Relaxed crystal structures

CsC (Pnma), relaxed in r2SCAN+rVV10:
{"group": "Pnma", "cell": {"a": 9.422, "b": 4.973, "c": 10.368}, "sites": [["Cs", "4c", 0.0109, 0.25, 0.1698], ["Cs", "4c", 0.1585, 0.25, 0.5702], ["C", "4c", 0.2129, 0.25, 0.9102], ["C", "4c", 0.3248, 0.25, 0.8437]]}

UMnC2 (Pnma), relaxed in r2SCAN+rVV10:
{"group": "Pnma", "cell": {"a": 5.475, "b": 3.184, "c": 10.677}, "sites": [["U", "4c", 0.0827, 0.25, 0.1433], ["Mn", "4c", 0.418, 0.25, 0.9017], ["C", "4c", 0.163, 0.25, 0.7539], ["C", "4c", 0.7266, 0.25, 0.0101]]}

SrCN2 (Pnma), relaxed in r2SCAN+rVV10:
{"group": "Pnma", "cell": {"a": 12.401, "b": 3.941, "c": 5.374}, "sites": [["Sr", "4c", 0.1311, 0.25, 0.1092], ["C", "4c", 0.3774, 0.25, 0.1098], ["N", "4c", 0.3269, 0.25, 0.9123], ["N", "4c", 0.4246, 0.25, 0.3109]]}

BeCN2 (Pmmn), relaxed in r2SCAN+rVV10:
{"group": "Pmmn", "origin": 2, "cell": {"a": 2.46, "b": 6.364, "c": 4.562}, "sites": [["Be", "2a", 0.25, 0.25, 0.0878], ["C", "2b", 0.25, 0.75, 0.3948], ["N", "2a", 0.25, 0.25, 0.4451], ["N", "2b", 0.25, 0.75, 0.1121]]}

UMnCN (Pnma), relaxed in r2SCAN+rVV10:
{"group": "Pnma", "cell": {"a": 5.427, "b": 3.184, "c": 10.732}, "sites": [["U", "4c", 0.0839, 0.25, 0.1465], ["Mn", "4c", 0.4171, 0.25, 0.9059], ["N", "4c", 0.1694, 0.25, 0.7583], ["C", "4c", 0.7358, 0.25, 0.006]]}

ThMnCN (Pnma), relaxed in r2SCAN+rVV10:
{"group": "Pnma", "cell": {"a": 5.621, "b": 3.448, "c": 10.917}, "sites": [["Th", "4c", 0.0911, 0.25, 0.146], ["Mn", "4c", 0.4204, 0.25, 0.8998], ["N", "4c", 0.1618, 0.25, 0.7561], ["C", "4c", 0.709, 0.25, 0.0146]]}

MnCN2 (Pnma), relaxed in r2SCAN+rVV10:
{"group": "Pnma", "cell": {"a": 5.686, "b": 3.367, "c": 10.73}, "sites": [["Mn", "4c", 0.8178, 0.25, 0.329], ["C", "4c", 0.2342, 0.25, 0.4553], ["N", "4c", 0.188, 0.25, 0.344], ["N", "4c", 0.2686, 0.25, 0.5682]]}

MnCN2 (Pnma), relaxed in r2SCAN+rVV10:
{"group": "Pnma", "cell": {"a": 10.935, "b": 3.274, "c": 4.878}, "sites": [["Mn", "4c", 0.1289, 0.25, 0.0784], ["C", "4c", 0.3795, 0.25, 0.0784], ["N", "4c", 0.3168, 0.25, 0.8683], ["N", "4c", 0.4348, 0.25, 0.2967]]}

UVC2 (Pnma), relaxed in r2SCAN+rVV10:
{"group": "Pnma", "cell": {"a": 5.54, "b": 3.181, "c": 10.721}, "sites": [["U", "4c", 0.0789, 0.25, 0.1416], ["V", "4c", 0.4208, 0.25, 0.8998], ["C", "4c", 0.167, 0.25, 0.7543], ["C", "4c", 0.734, 0.25, 0.0093]]}

UTiC2 (Pnma), relaxed in r2SCAN+rVV10:
{"group": "Pnma", "cell": {"a": 5.647, "b": 3.256, "c": 11.025}, "sites": [["U", "4c", 0.0828, 0.25, 0.1418], ["Ti", "4c", 0.4151, 0.25, 0.8983], ["C", "4c", 0.1578, 0.25, 0.7554], ["C", "4c", 0.7464, 0.25, 0.0048]]}
